Relaxed surfaces of NbV2CaN5 (Cmcm)

Miller indices refer to the conventional cell with roughly a = 3.0 Å, b = 10.2 Å, c = 12.8 Å. A slab's termination, or an adsorbate's site, needn't be the most stable one. Unless it was free, the lattice is the bulk crystal's, which may come from another functional.

A (130) slab (10 Ca, 50 N, 10 Nb and 20 V atoms, net moment 6.3 μB), relaxed in r2SCAN:
90
Lattice="6.6595 0 0 0 12.9944 0 0 0 25.9012" pbc="T T F"
Ca 3.945 3.339 7.395
N 1.728 1.494 7.641
N 6.302 3.381 7.662
N 1.994 4.766 7.744
N 4.743 1.04 8.084
V 6.548 1.73 8.08
Nb 2.989 0.251 8.408
V 6.512 5.177 8.396
N 4.764 5.741 8.383
Nb 2.654 6.235 8.633
N 0.642 6.992 8.735
N 0.483 12.104 8.747
N 3.634 11.34 8.765
N 3.608 8.152 9.147
V 5.433 11.304 9.14
V 5.391 7.874 9.205
Ca 1.81 9.786 9.167
N 5.988 9.595 9.273
Ca 1.874 3.228 9.676
N 4.222 3.245 9.846
N 6.651 1.808 9.934
N 6.569 4.701 10.073
V 4.705 1.396 10.238
V 4.524 4.843 10.267
N 2.779 0.641 10.396
N 2.679 5.575 10.53
Nb 0.705 12.919 10.463
N 5.415 12.253 10.841
Nb 0.814 6.554 10.865
N 5.443 7.313 10.995
V 3.575 8.205 11.212
V 3.327 11.795 11.227
N 1.636 8.262 11.292
N 1.617 11.241 11.344
N 3.945 9.81 11.494
Ca 6.438 9.701 11.677
Ca 6.532 3.225 11.963
N 2.289 3.219 12.093
N 4.625 1.704 12.21
N 4.651 4.733 12.268
V 2.686 4.83 12.342
V 2.711 1.239 12.411
N 0.825 0.792 12.692
N 0.856 5.813 12.802
Nb 5.63 0.095 12.903
Nb 5.303 6.592 12.941
N 3.418 12.31 13.042
N 3.449 7.289 13.153
V 1.563 7.737 13.434
V 1.588 11.328 13.503
N 6.308 8.202 13.634
N 6.282 11.23 13.576
N 1.985 9.716 13.751
Ca 4.402 9.722 13.881
Ca 4.495 3.204 14.167
N 0.329 3.312 14.351
N 2.657 4.744 14.5
V 0.699 1.708 14.632
N 2.638 1.765 14.552
V 0.947 5.298 14.617
N 5.49 0.815 14.849
Nb 3.459 0.057 14.98
N 5.518 5.756 15.003
N 1.594 12.073 15.314
Nb 3.569 6.422 15.381
N 1.495 7.138 15.449
V 6.228 7.893 15.607
V 6.409 11.34 15.577
N 4.364 11.198 15.771
N 4.282 8.305 15.911
N 0.052 9.743 15.998
Ca 2.4 9.726 16.169
V 5.542 1.377 16.64
N 4.945 3.098 16.571
N 0.666 1.655 16.697
Ca 2.464 3.289 16.678
V 5.5 4.807 16.704
N 3.632 0.494 17.11
N 0.64 4.843 17.079
N 3.791 5.607 17.097
Nb 1.619 12.732 17.211
Nb 1.285 6.748 17.437
V 4.421 11.674 17.448
N 6.169 12.238 17.462
N 6.191 7.537 17.761
V 4.385 8.227 17.764
N 2.28 11.264 18.101
N 2.545 7.991 18.203
N 4.632 9.878 18.183
Ca 0.329 9.836 18.449

A (110) slab (8 Ca, 40 N, 8 Nb and 16 V atoms, net moment 8 μB), relaxed in r2SCAN:
72
Lattice="5.1876 0 0 0 12.9944 0 0 0 26.9705" pbc="T T F"
N 2.901 1.404 7.387
N 5.174 11.237 7.95
Nb 4.013 12.926 8.027
N 1.366 3.552 8.263
V 1.671 1.805 8.608
Ca 3.653 9.603 8.832
N 2.472 6.881 8.881
Ca 4.191 3.274 9.009
V 1.617 5.23 9.023
N 2.618 12.022 8.995
N 0.009 0.927 9.295
V 0.937 11.218 9.415
N 0.066 5.817 9.684
N 1.432 9.529 9.666
V 1.042 7.73 10.088
N 2.512 1.809 10.208
N 2.453 4.742 10.485
Nb 3.644 6.53 10.586
Nb 3.519 12.958 10.734
N 4.464 8.297 10.816
N 4.673 11.351 10.77
N 0.181 3.297 11.184
V 0.783 1.412 11.346
V 0.655 4.878 11.505
N 1.776 7.357 11.636
N 1.802 12.393 11.745
Ca 2.945 9.838 11.852
Ca 3.202 3.219 12.123
N 4.372 0.825 12.489
N 4.368 5.794 12.476
N 0.736 9.838 12.839
V 0.277 11.506 12.766
V 0.111 8.067 12.854
N 1.615 4.785 13.233
N 1.615 1.83 13.272
Nb 2.651 6.491 13.484
Nb 2.682 12.988 13.486
N 3.719 8.327 13.699
N 3.719 11.283 13.737
V 0.035 1.57 14.116
N 4.597 3.341 14.131
V 5.057 5.009 14.205
N 0.961 7.322 14.482
N 0.965 12.291 14.494
Ca 2.131 9.716 14.848
Ca 2.388 3.34 15.118
N 3.531 5.896 15.226
N 3.558 0.859 15.334
V 4.678 11.375 15.465
V 4.55 7.909 15.624
N 5.152 9.794 15.786
N 0.869 1.8 16.155
N 0.66 4.854 16.2
Nb 1.814 6.46 16.237
Nb 1.69 0.033 16.385
N 2.88 11.24 16.486
N 2.821 8.307 16.763
V 4.291 1.232 16.883
N 3.901 3.032 17.304
N 0.079 12.315 17.287
V 4.396 4.721 17.555
N 0.137 7.424 17.675
V 3.716 11.727 17.948
N 2.715 5.525 17.975
Ca 1.142 9.771 17.961
N 2.861 0.384 18.09
Ca 1.68 3.105 18.138
V 3.663 8.302 18.363
N 3.967 10.049 18.707
Nb 1.321 6.428 18.943
N 0.16 4.74 19.02
N 2.432 7.901 19.583

A (001) slab (4 Ca, 20 N, 4 Nb and 8 V atoms, net moment 3.9 μB), relaxed in r2SCAN:
36
Lattice="5.1876 0 0 -1.6807 5.6613 0 0 0 28.0144" pbc="T T F"
N 0.99 3.355 7.438
Ca -0.329 1.486 7.693
V 1.571 3.542 8.925
N 2.284 5.412 8.944
N 3.197 2.41 8.966
V 2.659 0.787 9.673
N 0.805 1.748 9.806
N 0.091 4.616 10.051
Nb -0.794 2.906 10.751
Nb -1.597 5.631 10.821
N 3.412 1.036 11.37
N 2.728 3.855 11.546
V 1.057 4.858 12.052
V 1.958 2.195 12.398
N 0.988 0.39 12.456
N 0.223 3.044 12.463
Ca 3.861 4.229 13.922
N 2.438 2.268 13.999
N 1.598 5.099 14.016
Ca 4.701 1.399 14.092
N 1.063 0.214 15.552
N 0.148 3.221 15.558
V 1.118 5.025 15.616
V 1.897 2.027 15.962
N 3.569 1.025 16.469
N 2.572 3.867 16.645
Nb -0.756 2.801 17.193
Nb 0.046 0.076 17.264
N 0.932 1.785 17.964
N -0.035 4.579 18.209
V 1.819 3.618 18.342
N 2.357 5.241 19.048
V 2.411 0.712 19.09
N 3.124 2.582 19.07
Ca -1.17 4.317 20.322
N 1.83 0.525 20.577

A (131) slab (10 Ca, 50 N, 10 Nb and 20 V atoms, net moment 11.6 μB), relaxed in r2SCAN with the first 32 atoms held:
90
Lattice="6.6595 0 0 1.9638 13.1802 0 0 0 25.5562" pbc="T T F"
V 4.63 3.877 10.761
Ca 1.669 8.698 10.91
N 3.556 10.238 10.87
N 2.752 4.591 11.191
Nb 7.428 5.299 11.524
N 5.444 6.007 11.858
Ca 6.526 1.9 12.139
N 4.64 0.36 12.179
N 2.287 1.87 12.315
V 3.565 6.721 12.287
V 2.667 0.119 12.36
N 1.592 6.889 12.538
N 2.752 12.483 12.53
Nb 7.428 11.705 12.611
N 4.64 3.34 12.684
N 5.444 10.926 12.693
V 2.667 3.508 12.935
N 3.945 8.359 12.908
V 3.565 10.11 12.862
N 1.592 9.869 13.044
Ca 6.365 8.329 13.084
N 0.788 4.222 13.365
Nb 5.464 4.93 13.698
N 3.48 5.638 14.032
Ca 4.563 1.531 14.313
N 4.64 13.171 14.353
N 0.323 1.501 14.489
V 1.601 6.352 14.461
V 2.667 12.93 14.534
N 6.288 6.52 14.712
N 7.447 12.114 14.704
Nb 5.464 11.336 14.785
N 2.238 6.823 7.554
Ca 3.798 2.542 7.66
N 1.779 1.022 7.802
N 6.116 2.593 7.88
N 4.717 0.014 8.2
N 5.609 7.497 8.199
V 6.648 0.576 8.29
V 7.45 7.59 8.263
N 1.764 4.045 8.365
Ca 3.748 9.036 8.378
N 2.535 11.886 8.391
Nb 4.736 12.633 8.408
N 7.984 9.288 8.546
N 5.477 10.691 8.641
V 6.516 4.016 8.666
V 7.353 10.966 8.701
N 4.742 4.991 9.046
Nb 2.684 5.594 8.976
N 7.51 6.5 9.784
V 5.283 6.825 9.819
N 6.608 0.784 10.022
Ca 1.887 2.288 10.004
N 4.23 2.255 10.06
V 4.569 0.536 10.221
N 3.633 7.272 10.255
N 4.666 12.953 10.358
N 6.614 3.646 10.47
Nb 2.752 11.959 10.491
N 7.398 11.271 10.559
N 5.921 8.762 10.735
V 5.544 10.362 10.681
N 2.621 2.98 14.92
N 3.513 10.504 14.86
V 0.798 3.147 14.997
V 1.681 9.707 15.026
N 2.003 8.007 15.165
Ca 4.342 7.957 15.239
N 6.29 9.446 15.203
N 5.48 3.724 15.505
Nb 3.668 4.647 15.922
N 1.506 5.355 16.509
V 6.307 6.257 16.598
V 7.506 12.421 16.563
N 4.905 1.016 16.701
Ca 2.48 1.052 16.729
N 2.643 12.716 16.659
N 4.48 6.147 16.881
Nb 3.489 10.762 16.856
N 5.607 11.549 16.851
V 6.307 9.623 16.968
N 8.123 10.228 17.049
V 5.311 2.665 17.087
N 6.682 7.75 17.326
N 0.528 2.686 17.464
N 4.367 9.21 17.475
Ca 2.373 7.686 17.57
N 3.585 3.326 17.696
Nb 1.766 4.022 17.9
